Relaxed structures: Pnma GeS(100) on P-421m BaSe3(100)

2 cells of GeS(100) on 1 of BaSe3(100), with [001] along [001]; the film is strained by +1.4% and −4.1% in the plane and +0.7% along its normal. The learned potential PET-MAD placed the film on the substrate, for up to three pairs of terminations. DFT then relaxed up to 6 Å on each side of the interface, with the rest of the substrate held and the rest of the film rigid, and the same atoms of each slab alone.

The interface (7 Ba, 20 Ge, 20 S and 21 Se atoms), relaxed in r2SCAN+rVV10:
68
Lattice="4.2286 0 0 0 7.3075 0 0 0 64.8" pbc="T T F"
Se 2.107 2.006 6.704
Se 0.778 3.45 8.002
Ba 0.023 0.088 8.405
Se 2.08 4.957 9.398
Se 2.173 1.46 10.484
Ba 0.017 3.712 11.799
Se 3.495 0.042 11.881
Se 2.172 5.91 13.225
Se 2.056 2.256 14.084
Ba 0 0 15.482
Se 0.724 3.654 15.482
Se 2.056 5.051 16.879
Se 2.172 1.397 17.738
Se 3.504 0 19.135
Ba 0 3.654 19.135
Se 2.172 5.91 20.533
Se 2.056 2.256 21.392
Ba 0 0 22.789
Se 0.724 3.654 22.789
Se 2.056 5.051 24.187
Se 2.172 1.397 25.046
Se 3.512 7.305 26.418
Ba 0.014 3.632 26.465
Se 2.179 5.91 27.828
Se 2.065 2.292 28.772
Ba 0.02 7.291 29.952
Se 0.724 3.764 30.117
Se 2.116 5.168 31.438
Ge 0.865 0.957 34.023
Ge 0.814 4.612 34
S 2.418 2.782 34.29
S 2.42 6.438 34.338
S 0.299 0.961 36.34
S 0.302 4.607 36.46
Ge 2.935 2.798 36.668
Ge 2.957 6.425 36.704
Ge 1.944 0.953 39.342
Ge 1.944 4.606 39.342
S 0.352 2.784 39.63
S 0.352 6.438 39.63
S 2.47 0.954 41.724
S 2.47 4.607 41.724
Ge 4.057 2.776 42.013
Ge 4.057 6.429 42.013
Ge 0.826 1.003 44.632
Ge 0.826 4.657 44.632
S 2.413 2.826 44.908
S 2.413 6.48 44.908
S 0.303 0.994 47.006
S 0.303 4.648 47.006
Ge 2.947 2.825 47.285
Ge 2.947 6.479 47.285
Ge 1.944 0.953 49.934
Ge 1.944 4.606 49.934
S 0.352 2.784 50.223
S 0.352 6.438 50.223
S 2.47 0.954 52.317
S 2.47 4.607 52.317
Ge 4.057 2.776 52.605
Ge 4.057 6.429 52.605
Ge 0.74 0.969 55.358
Ge 0.74 4.623 55.358
S 2.334 2.793 55.642
S 2.334 6.447 55.642
S 0.208 0.966 57.703
S 0.208 4.619 57.703
Ge 2.84 2.791 57.994
Ge 2.84 6.444 57.994

The strained slab of Pnma GeS(100) alone (20 Ge and 20 S atoms), relaxed in r2SCAN+rVV10:
40
Lattice="4.2286 0 0 0 7.3075 0 0 0 38.4" pbc="T T F"
Ge 0.767 0.969 7.221
Ge 0.767 4.624 7.221
S 2.36 2.796 7.499
S 2.361 6.45 7.499
S 0.255 0.97 9.566
S 0.256 4.624 9.567
Ge 2.889 2.797 9.852
Ge 2.888 6.45 9.852
Ge 1.97 0.959 12.567
Ge 1.97 4.613 12.567
S 0.378 2.791 12.855
S 0.378 6.444 12.855
S 2.495 0.96 14.949
S 2.495 4.614 14.949
Ge 4.083 2.782 15.238
Ge 4.083 6.436 15.238
Ge 0.852 1.01 17.858
Ge 0.852 4.664 17.858
S 2.438 2.833 18.133
S 2.438 6.487 18.133
S 0.329 1.001 20.231
S 0.329 4.655 20.231
Ge 2.973 2.832 20.51
Ge 2.973 6.486 20.51
Ge 1.97 0.959 23.16
Ge 1.97 4.613 23.16
S 0.378 2.791 23.448
S 0.378 6.444 23.448
S 2.495 0.96 25.542
S 2.495 4.614 25.542
Ge 4.083 2.782 25.83
Ge 4.083 6.436 25.83
Ge 0.765 0.976 28.583
Ge 0.765 4.63 28.583
S 2.36 2.8 28.867
S 2.36 6.453 28.867
S 0.233 0.972 30.928
S 0.233 4.626 30.928
Ge 2.865 2.797 31.219
Ge 2.865 6.451 31.219
